Relaxed structures: P63/mmc Ta4AlC3(0001) on R-3m GeSb2Te4(0001)

13 cells of Ta4AlC3(0001) on 7 of GeSb2Te4(0001), with [52-70] along [41-50]; the film is strained by +0.2% and +0.2% in the plane and −0.1% along its normal. The learned potential PET-MAD placed the film on the substrate, for up to three pairs of terminations. DFT then relaxed up to 6 Å on each side of the interface, with the rest of the substrate held and the rest of the film rigid, and the same atoms of each slab alone.

The interface (13 Al, 39 C, 14 Ge, 28 Sb, 52 Ta and 56 Te atoms), relaxed in r2SCAN+rVV10:
202
Lattice="-2.1299 11.0674 0 -8.5197 -7.3783 0 0 0 50.4" pbc="T T F"
Te -8.518 -4.918 6.733
Te -6.388 -1.229 6.733
Te -2.128 -1.229 6.733
Te -8.518 2.46 6.733
Te -4.258 2.46 6.733
Te -6.388 6.149 6.733
Te -2.128 6.149 6.733
Sb -8.514 -2.457 8.432
Sb -4.254 -2.457 8.432
Sb -6.384 1.232 8.432
Sb -2.124 1.232 8.432
Sb -8.514 4.921 8.432
Sb -4.254 4.921 8.432
Sb -2.124 8.61 8.432
Te -8.518 -7.376 10.442
Te -6.388 -3.687 10.442
Te -8.518 0.002 10.442
Te -4.258 0.002 10.442
Te -6.388 3.691 10.442
Te -2.129 3.692 10.442
Te -4.259 7.381 10.442
Ge -8.52 -4.919 12.099
Ge -6.39 -1.23 12.099
Ge -2.13 -1.23 12.099
Ge -8.52 2.459 12.099
Ge -4.26 2.459 12.099
Ge -6.39 6.148 12.099
Ge -2.13 6.149 12.099
Te -8.52 -2.459 13.788
Te -4.26 -2.459 13.788
Te -6.39 1.23 13.788
Te -2.13 1.23 13.788
Te -8.52 4.919 13.788
Te -4.26 4.919 13.788
Te -2.13 8.608 13.788
Sb -6.39 -3.689 15.796
Sb -8.52 0 15.796
Sb -4.26 0 15.796
Sb 0 0 15.796
Sb -6.39 3.689 15.796
Sb -2.13 3.689 15.796
Sb -4.26 7.378 15.796
Te -8.52 -4.919 17.496
Te -6.39 -1.23 17.496
Te -2.13 -1.23 17.496
Te -8.52 2.459 17.496
Te -4.26 2.459 17.496
Te -6.39 6.148 17.496
Te -2.13 6.149 17.496
Te -8.52 -2.459 20.451
Te -4.26 -2.459 20.451
Te -6.39 1.23 20.451
Te -2.13 1.23 20.451
Te -8.52 4.919 20.451
Te -4.26 4.919 20.451
Te -2.13 8.608 20.451
Sb -6.39 -3.689 22.151
Sb -8.52 0 22.151
Sb -4.26 0 22.151
Sb 0 0 22.151
Sb -6.39 3.689 22.151
Sb -2.13 3.689 22.151
Sb -4.26 7.378 22.151
Te -8.52 -4.919 24.16
Te -6.39 -1.23 24.16
Te -2.13 -1.23 24.16
Te -8.52 2.459 24.16
Te -4.26 2.459 24.16
Te -6.39 6.148 24.16
Te -2.13 6.149 24.16
Ge -8.52 -2.459 25.849
Ge -4.26 -2.459 25.849
Ge -6.39 1.23 25.849
Ge -2.13 1.23 25.849
Ge -8.52 4.919 25.849
Ge -4.26 4.919 25.849
Ge -2.13 8.608 25.849
Te -8.516 -7.347 27.524
Te -8.555 -0.03 27.518
Te -6.371 3.668 27.533
Te -2.126 3.699 27.501
Te -6.47 -3.665 27.609
Te -4.214 0.066 27.623
Te -4.247 7.308 27.59
Sb -8.523 2.449 29.139
Sb -6.469 -1.281 29.53
Sb -2.153 -1.128 29.525
Sb -6.302 6.119 29.537
Sb -8.405 -4.987 29.607
Sb -4.362 2.429 29.618
Sb -2.127 6.307 29.564
Te -4.26 -2.452 31.145
Te -8.626 -2.592 31.513
Te -6.58 1.307 31.549
Te -2.202 1.4 31.53
Te -4.053 4.92 31.541
Te -8.412 4.708 31.562
Te -1.974 8.808 31.574
Ta -6.08 -4.997 33.944
Ta -4.272 -2.453 33.923
Ta -7.388 -2.177 33.945
Ta -2.48 0.108 33.946
Ta -5.576 0.384 33.942
Ta -8.7 0.664 33.883
Ta -0.695 2.669 33.873
Ta -3.76 2.958 33.869
Ta -6.89 3.224 33.885
Ta -10.01 3.509 33.883
Ta -1.975 5.463 33.869
Ta -5.088 5.779 33.947
Ta -3.295 8.324 33.943
C -8.534 2.465 35.038
C -7.718 -5.759 35.059
C -5.906 -3.202 35.103
C -9.03 -2.923 35.082
C -4.108 -0.666 35.102
C -7.225 -0.361 35.08
C -2.302 1.901 35.083
C -5.413 2.181 35.06
C -3.62 4.73 35.083
C -6.743 5.012 35.083
C -1.82 7.283 35.058
C -4.94 7.575 35.103
C -3.116 10.122 35.08
Ta -2.146 3.695 36.348
Ta -7.561 -3.967 36.365
Ta -2.64 -1.701 36.373
Ta -5.745 -1.412 36.371
Ta -8.869 -1.118 36.355
Ta -0.822 0.857 36.357
Ta -3.945 1.149 36.366
Ta -7.062 1.431 36.356
Ta -10.166 1.706 36.357
Ta -5.267 3.968 36.358
Ta -8.379 4.257 36.357
Ta -3.452 6.527 36.366
Ta -6.573 6.82 36.373
C -6.086 -5.016 37.703
C -4.276 -2.456 37.708
C -7.396 -2.172 37.702
C -2.471 0.104 37.702
C -5.591 0.391 37.703
C -8.699 0.668 37.698
C -0.675 2.65 37.7
C -3.785 2.939 37.699
C -6.903 3.221 37.698
C -10.01 3.499 37.698
C -1.98 5.487 37.7
C -5.093 5.768 37.703
C -3.284 8.326 37.702
Ta -7.715 -5.768 39.021
Ta -5.913 -3.214 39.021
Ta -9.026 -2.93 39.021
Ta -4.111 -0.66 39.021
Ta -7.224 -0.376 39.021
Ta -2.309 1.894 39.021
Ta -5.422 2.178 39.021
Ta -8.535 2.461 39.021
Ta -3.619 4.732 39.021
Ta -6.732 5.015 39.021
Ta -1.817 7.286 39.021
Ta -4.93 7.569 39.021
Ta -3.128 10.123 39.021
C -7.554 -3.971 40.306
C -2.639 -1.701 40.306
C -5.752 -1.417 40.306
C -8.864 -1.133 40.306
C -0.836 0.853 40.306
C -3.949 1.137 40.306
C -7.062 1.421 40.306
C -10.175 1.705 40.306
C -2.147 3.691 40.306
C -5.26 3.975 40.306
C -8.373 4.259 40.306
C -3.458 6.529 40.306
C -6.571 6.813 40.306
Ta -6.083 -5.011 41.494
Ta -4.28 -2.457 41.494
Ta -7.393 -2.173 41.494
Ta -2.478 0.097 41.494
Ta -5.591 0.381 41.494
Ta -8.704 0.665 41.494
Ta -0.676 2.651 41.494
Ta -3.789 2.935 41.494
Ta -6.902 3.219 41.494
Ta -10.015 3.502 41.494
Ta -1.987 5.489 41.494
Ta -5.1 5.773 41.494
Ta -3.297 8.327 41.494
Al -7.713 -5.768 43.685
Al -5.91 -3.214 43.685
Al -9.023 -2.93 43.685
Al -4.108 -0.66 43.685
Al -7.221 -0.376 43.685
Al -2.306 1.894 43.685
Al -5.419 2.178 43.685
Al -8.532 2.462 43.685
Al -3.617 4.732 43.685
Al -6.73 5.016 43.685
Al -1.814 7.286 43.685
Al -4.927 7.57 43.685
Al -3.125 10.124 43.685

The strained slab of P63/mmc Ta4AlC3(0001) alone (13 Al, 39 C and 52 Ta atoms), relaxed in r2SCAN+rVV10:
104
Lattice="-2.1299 11.0674 0 -8.5197 -7.3783 0 0 0 23.04" pbc="T T F"
Ta -6.071 -5.02 6.644
Ta -4.269 -2.466 6.644
Ta -7.382 -2.182 6.644
Ta -2.467 0.088 6.644
Ta -5.58 0.372 6.644
Ta -8.693 0.656 6.644
Ta -0.665 2.642 6.644
Ta -3.777 2.926 6.644
Ta -6.89 3.21 6.644
Ta -10.003 3.493 6.644
Ta -1.975 5.48 6.644
Ta -5.088 5.764 6.644
Ta -3.286 8.318 6.644
C -7.708 -5.773 7.797
C -5.906 -3.219 7.797
C -9.019 -2.935 7.797
C -4.104 -0.665 7.797
C -7.217 -0.381 7.797
C -2.302 1.889 7.797
C -5.415 2.173 7.797
C -8.528 2.457 7.797
C -3.612 4.727 7.797
C -6.725 5.011 7.797
C -1.81 7.281 7.797
C -4.923 7.565 7.797
C -3.121 10.119 7.797
Ta -7.54 -3.971 9.095
Ta -2.625 -1.701 9.095
Ta -5.738 -1.417 9.095
Ta -8.851 -1.134 9.095
Ta -0.823 0.853 9.095
Ta -3.936 1.137 9.095
Ta -7.049 1.42 9.095
Ta -10.162 1.704 9.095
Ta -2.134 3.691 9.095
Ta -5.247 3.974 9.095
Ta -8.36 4.258 9.095
Ta -3.444 6.528 9.095
Ta -6.557 6.812 9.095
C -6.073 -5.014 10.435
C -4.271 -2.46 10.435
C -7.384 -2.176 10.435
C -2.469 0.094 10.435
C -5.582 0.378 10.435
C -8.694 0.661 10.435
C -0.666 2.648 10.435
C -3.779 2.932 10.435
C -6.892 3.216 10.435
C -10.005 3.499 10.435
C -1.977 5.486 10.435
C -5.09 5.77 10.435
C -3.288 8.324 10.435
Ta -7.712 -5.77 11.748
Ta -5.91 -3.216 11.748
Ta -9.023 -2.932 11.748
Ta -4.107 -0.662 11.748
Ta -7.22 -0.378 11.748
Ta -2.305 1.892 11.748
Ta -5.418 2.176 11.748
Ta -8.531 2.46 11.748
Ta -3.616 4.73 11.748
Ta -6.729 5.014 11.748
Ta -1.814 7.284 11.748
Ta -4.927 7.568 11.748
Ta -3.124 10.122 11.748
C -7.55 -3.972 13.033
C -2.635 -1.702 13.033
C -5.748 -1.418 13.033
C -8.861 -1.134 13.033
C -0.833 0.852 13.033
C -3.946 1.136 13.033
C -7.059 1.42 13.033
C -10.172 1.703 13.033
C -2.143 3.69 13.033
C -5.256 3.974 13.033
C -8.369 4.257 13.033
C -3.454 6.528 13.033
C -6.567 6.811 13.033
Ta -6.079 -5.012 14.221
Ta -4.277 -2.458 14.221
Ta -7.39 -2.175 14.221
Ta -2.475 0.096 14.221
Ta -5.588 0.379 14.221
Ta -8.7 0.663 14.221
Ta -0.672 2.65 14.221
Ta -3.785 2.933 14.221
Ta -6.898 3.217 14.221
Ta -10.011 3.501 14.221
Ta -1.983 5.487 14.221
Ta -5.096 5.771 14.221
Ta -3.294 8.325 14.221
Al -7.709 -5.769 16.412
Al -5.907 -3.215 16.412
Al -9.02 -2.932 16.412
Al -4.105 -0.661 16.412
Al -7.218 -0.377 16.412
Al -2.303 1.893 16.412
Al -5.415 2.177 16.412
Al -8.528 2.46 16.412
Al -3.613 4.731 16.412
Al -6.726 5.014 16.412
Al -1.811 7.285 16.412
Al -4.924 7.568 16.412
Al -3.122 10.122 16.412

The interface (13 Al, 39 C, 14 Ge, 28 Sb, 52 Ta and 56 Te atoms), relaxed in r2SCAN+rVV10:
202
Lattice="-2.1299 11.0674 0 -8.5197 -7.3783 0 0 0 50.4" pbc="T T F"
Te -8.518 -4.918 6.822
Te -6.388 -1.229 6.822
Te -2.128 -1.229 6.822
Te -8.518 2.46 6.822
Te -4.258 2.46 6.822
Te -6.388 6.149 6.822
Te -2.128 6.149 6.822
Sb -8.514 -2.457 8.521
Sb -4.254 -2.457 8.521
Sb -6.384 1.232 8.521
Sb -2.124 1.232 8.521
Sb -8.514 4.921 8.521
Sb -4.254 4.921 8.521
Sb -2.124 8.61 8.521
Te -8.518 -7.376 10.531
Te -6.388 -3.687 10.531
Te -8.518 0.002 10.531
Te -4.258 0.002 10.531
Te -6.388 3.691 10.531
Te -2.129 3.692 10.531
Te -4.259 7.381 10.531
Ge -8.52 -4.919 12.188
Ge -6.39 -1.23 12.188
Ge -2.13 -1.23 12.188
Ge -8.52 2.459 12.188
Ge -4.26 2.459 12.188
Ge -6.39 6.148 12.188
Ge -2.13 6.149 12.188
Te -8.52 -2.459 13.877
Te -4.26 -2.459 13.877
Te -6.39 1.23 13.877
Te -2.13 1.23 13.877
Te -8.52 4.919 13.877
Te -4.26 4.919 13.877
Te -2.13 8.608 13.877
Sb -6.39 -3.689 15.885
Sb -8.52 0 15.885
Sb -4.26 0 15.885
Sb 0 0 15.885
Sb -6.39 3.689 15.885
Sb -2.13 3.689 15.885
Sb -4.26 7.378 15.885
Te -8.52 -4.919 17.585
Te -6.39 -1.23 17.585
Te -2.13 -1.23 17.585
Te -8.52 2.459 17.585
Te -4.26 2.459 17.585
Te -6.39 6.148 17.585
Te -2.13 6.149 17.585
Te -8.52 -2.459 20.54
Te -4.26 -2.459 20.54
Te -6.39 1.23 20.54
Te -2.13 1.23 20.54
Te -8.52 4.919 20.54
Te -4.26 4.919 20.54
Te -2.13 8.608 20.54
Sb -6.39 -3.689 22.24
Sb -8.52 0 22.24
Sb -4.26 0 22.24
Sb 0 0 22.24
Sb -6.39 3.689 22.24
Sb -2.13 3.689 22.24
Sb -4.26 7.378 22.24
Te -8.52 -4.919 24.249
Te -6.39 -1.23 24.249
Te -2.13 -1.23 24.249
Te -8.52 2.459 24.249
Te -4.26 2.459 24.249
Te -6.39 6.148 24.249
Te -2.13 6.149 24.249
Ge -8.52 -2.459 25.938
Ge -4.26 -2.459 25.938
Ge -6.39 1.23 25.938
Ge -2.13 1.23 25.938
Ge -8.52 4.919 25.938
Ge -4.26 4.919 25.938
Ge -2.13 8.608 25.938
Te -6.396 -3.691 27.61
Te -4.279 0.022 27.57
Te -6.351 3.706 27.563
Te -2.141 3.677 27.579
Te -8.504 0.039 27.694
Te -0.042 0 27.708
Te -4.261 7.343 27.677
Sb -4.258 2.473 29.546
Sb -8.576 -4.701 29.587
Sb -2.194 -1.401 29.576
Sb -6.224 -1.275 29.584
Sb -8.615 2.602 29.61
Sb -6.584 6.02 29.575
Sb -2.004 6.227 29.59
Te -2.146 1.227 31.31
Te -6.393 1.25 31.31
Te -4.267 4.946 31.309
Te -4.285 -2.644 31.594
Te -8.378 -2.307 31.603
Te -8.748 5.043 31.613
Te -2.134 8.683 31.759
Al -6.401 -3.657 33.752
Al -8.235 -6.262 33.871
Al -4.589 -1.108 33.887
Al -7.743 -0.768 33.866
Al -2.758 1.392 33.906
Al -5.985 1.745 33.91
Al -9.065 2.004 33.948
Al -0.996 4.015 33.887
Al -4.066 4.354 33.909
Al -7.234 4.557 33.889
Al -2.304 6.917 33.945
Al -5.346 7.137 33.867
Al -3.572 9.644 33.946
Ta -8.036 -4.412 36.035
Ta -6.236 -1.857 36.034
Ta -4.434 0.698 36.045
Ta -2.631 3.244 36.047
Ta -7.048 6.371 36.03
Ta -3.121 -2.145 36.074
Ta -9.347 -1.571 36.071
Ta -1.319 0.408 36.079
Ta -7.545 0.98 36.082
Ta -5.737 3.535 36.05
Ta -8.854 3.816 36.075
Ta -3.938 6.09 36.08
Ta -2.137 8.643 36.131
C -6.558 -5.445 37.257
C -4.767 -2.899 37.258
C -7.871 -2.619 37.258
C -2.963 -0.341 37.273
C -6.067 -0.067 37.264
C -9.178 0.218 37.291
C -1.151 2.216 37.264
C -4.268 2.493 37.263
C -7.377 2.78 37.274
C -10.492 3.07 37.291
C -2.466 5.043 37.273
C -5.586 5.333 37.264
C -3.786 7.884 37.291
Ta -8.199 -6.205 38.542
Ta -6.399 -3.654 38.532
Ta -4.601 -1.097 38.539
Ta -7.708 -0.819 38.544
Ta -2.798 1.456 38.539
Ta -5.905 1.739 38.54
Ta -0.992 4.005 38.538
Ta -4.104 4.289 38.54
Ta -7.214 4.579 38.54
Ta -5.419 7.128 38.545
Ta -9.016 2.025 38.56
Ta -2.303 6.842 38.56
Ta -3.618 9.686 38.56
C -8.039 -4.411 39.867
C -3.123 -2.141 39.867
C -6.236 -1.857 39.867
C -9.349 -1.574 39.867
C -1.321 0.413 39.867
C -4.434 0.697 39.867
C -7.547 0.98 39.867
C -2.632 3.251 39.867
C -5.745 3.534 39.867
C -8.858 3.818 39.867
C -3.943 6.088 39.867
C -7.056 6.372 39.867
C -2.14 8.643 39.867
Ta -6.562 -5.449 41.19
Ta -4.76 -2.895 41.19
Ta -7.873 -2.611 41.19
Ta -2.958 -0.341 41.19
Ta -6.071 -0.057 41.19
Ta -9.183 0.226 41.19
Ta -1.155 2.213 41.19
Ta -4.268 2.497 41.19
Ta -7.381 2.78 41.19
Ta -10.494 3.064 41.19
Ta -2.466 5.051 41.19
Ta -5.579 5.335 41.19
Ta -3.777 7.888 41.19
C -8.202 -6.206 42.47
C -6.4 -3.652 42.47
C -4.598 -1.098 42.47
C -7.71 -0.814 42.47
C -2.795 1.456 42.47
C -5.908 1.74 42.47
C -9.021 2.024 42.47
C -0.993 4.011 42.47
C -4.106 4.294 42.47
C -7.219 4.578 42.47
C -2.304 6.848 42.47
C -5.417 7.132 42.47
C -3.615 9.686 42.47
Ta -8.04 -4.408 43.668
Ta -3.125 -2.138 43.668
Ta -6.238 -1.854 43.668
Ta -9.351 -1.57 43.668
Ta -1.323 0.416 43.668
Ta -4.436 0.7 43.668
Ta -7.549 0.984 43.668
Ta -2.633 3.254 43.668
Ta -5.746 3.538 43.668
Ta -8.859 3.822 43.668
Ta -3.944 6.092 43.668
Ta -7.057 6.375 43.668
Ta -2.142 8.646 43.668

The strained slab of P63/mmc Ta4AlC3(0001) alone (13 Al, 39 C and 52 Ta atoms), relaxed in r2SCAN+rVV10:
104
Lattice="-2.1299 11.0674 0 -8.5197 -7.3783 0 0 0 23.04" pbc="T T F"
Al -8.186 -6.22 6.571
Al -6.385 -3.668 6.571
Al -4.581 -1.113 6.571
Al -7.696 -0.829 6.571
Al -2.781 1.441 6.571
Al -5.893 1.725 6.572
Al -9.006 2.009 6.571
Al -0.978 3.995 6.572
Al -4.091 4.279 6.571
Al -7.204 4.562 6.571
Al -2.288 6.833 6.572
Al -5.401 7.118 6.571
Al -3.6 9.67 6.571
Ta -8.022 -4.424 8.808
Ta -3.106 -2.154 8.808
Ta -6.22 -1.87 8.807
Ta -9.333 -1.587 8.807
Ta -1.305 0.4 8.807
Ta -4.418 0.684 8.808
Ta -7.531 0.968 8.807
Ta -2.616 3.238 8.807
Ta -5.728 3.522 8.808
Ta -8.841 3.806 8.808
Ta -3.926 6.076 8.808
Ta -7.039 6.359 8.807
Ta -2.124 8.63 8.807
C -6.551 -5.463 10.01
C -4.749 -2.909 10.008
C -7.862 -2.625 10.01
C -2.947 -0.355 10.009
C -6.06 -0.071 10.009
C -9.173 0.213 10.009
C -1.145 2.199 10.009
C -4.258 2.483 10.009
C -7.371 2.767 10.009
C -10.483 3.05 10.009
C -2.455 5.037 10.009
C -5.568 5.321 10.009
C -3.766 7.875 10.01
Ta -8.193 -6.22 11.287
Ta -6.389 -3.665 11.287
Ta -4.588 -1.113 11.287
Ta -7.701 -0.828 11.288
Ta -2.785 1.442 11.287
Ta -5.899 1.726 11.287
Ta -9.011 2.009 11.287
Ta -0.984 3.996 11.287
Ta -4.096 4.28 11.287
Ta -7.209 4.564 11.288
Ta -2.293 6.834 11.287
Ta -5.408 7.118 11.287
Ta -3.604 9.672 11.288
C -8.029 -4.421 12.611
C -3.113 -2.151 12.611
C -6.226 -1.867 12.611
C -9.339 -1.583 12.611
C -1.311 0.403 12.611
C -4.424 0.687 12.611
C -7.537 0.971 12.611
C -2.622 3.241 12.611
C -5.735 3.525 12.611
C -8.848 3.808 12.611
C -3.933 6.079 12.611
C -7.046 6.362 12.611
C -2.13 8.633 12.611
Ta -6.552 -5.459 13.934
Ta -4.75 -2.905 13.934
Ta -7.863 -2.621 13.934
Ta -2.948 -0.351 13.934
Ta -6.061 -0.067 13.934
Ta -9.173 0.217 13.934
Ta -1.145 2.203 13.934
Ta -4.258 2.487 13.934
Ta -7.371 2.771 13.934
Ta -10.484 3.054 13.934
Ta -2.456 5.041 13.934
Ta -5.569 5.325 13.934
Ta -3.767 7.879 13.934
C -8.192 -6.215 15.214
C -6.39 -3.661 15.214
C -4.588 -1.107 15.214
C -7.7 -0.824 15.214
C -2.785 1.447 15.214
C -5.898 1.73 15.214
C -9.011 2.014 15.214
C -0.983 4.001 15.214
C -4.096 4.284 15.214
C -7.209 4.568 15.214
C -2.294 6.838 15.214
C -5.407 7.122 15.214
C -3.605 9.676 15.214
Ta -8.03 -4.418 16.412
Ta -3.115 -2.148 16.412
Ta -6.228 -1.864 16.412
Ta -9.341 -1.58 16.412
Ta -1.313 0.406 16.412
Ta -4.426 0.69 16.412
Ta -7.539 0.974 16.412
Ta -2.623 3.244 16.412
Ta -5.736 3.528 16.412
Ta -8.849 3.812 16.412
Ta -3.934 6.082 16.412
Ta -7.047 6.366 16.412
Ta -2.132 8.636 16.412
